Crystal record: Fr2TlTaO4 (Imm2)

The starting structure is a guess, made by putting other elements into another crystal's structure, with its cell estimated from like compounds, by learned potentials and a fit to DFT's volumes.

Method
HSE06: hybrid DFT (our DFT code), gave the structure
r2SCAN: meta-GGA DFT (our DFT code), relaxed for itself
r2SCAN+D3(BJ)-ATM: meta-GGA DFT (our DFT code), relaxed for itself
PBEsol: plane-wave DFT (our DFT code), relaxed for itself

Computing times, on virtual CPUs of a shared AMD EPYC server
Method | k-points | One run
HSE06 (our DFT code) | 6×6×6 | 96 s on 8 CPUs
HSE06 (VASP) | 2×2×2 | not given
PBEsol (our DFT code) | 6×6×6 | 77 s on 1 CPU
r2SCAN (our DFT code) | 6×6×6 | 97 s on 1 CPU
r2SCAN+D3(BJ)-ATM (our DFT code) | 6×6×6 | 67 s on 1 CPU
TASK (VASP) | 6×6×6 | not given
DD-RSH-CAM (VASP) | 3×3×3 | not given
One run is the wall time to compute the 8-atom cell from scratch, at fixed geometry with those k-points, plus any analysis of its bands, orbitals and charges, which differs between methods. One run of DD-RSH-CAM (VASP) leaves out the run for its permittivity. Semilocal runs correct the energies, forces and stresses of HSE06 (VASP) for a coarse k-mesh, and a single run's time leaves them out.

Properties
Property | HSE06 | r2SCAN | r2SCAN+D3(BJ)-ATM | PBEsol
Formation energy (eV/atom) | −2.028 | −2.192 | −2.205 | −2.018
Mean electronic permittivity | n/a | n/a | 3.40 | 3.67

Stability
At 0 K, PBEsol finds it unstable, with imaginary vibration at the zone centre (down to 27i cm⁻¹).

Structure
The crystal is orthorhombic (Imm2). Its primitive cell in extended XYZ format, in Å:
8
Lattice="-3.2079 -4.652 -3.5588 3.2079 4.652 -3.5588 3.2079 -4.652 3.5588" pbc="T T T"
O -1.528 -4.652 -2.076
O 1.528 -4.652 -2.076
O 3.208 -1.525 -0.616
O 0 -3.127 -4.175
Ta 0 -4.652 -3.15
Tl 0 0 -3.941
Fr 3.208 -2.316 -3.502
Fr 3.208 2.316 -3.502

Fr has 7 O at 2.99 to 3.50 Å; Ta has 4 O at 1.84 to 1.87 Å.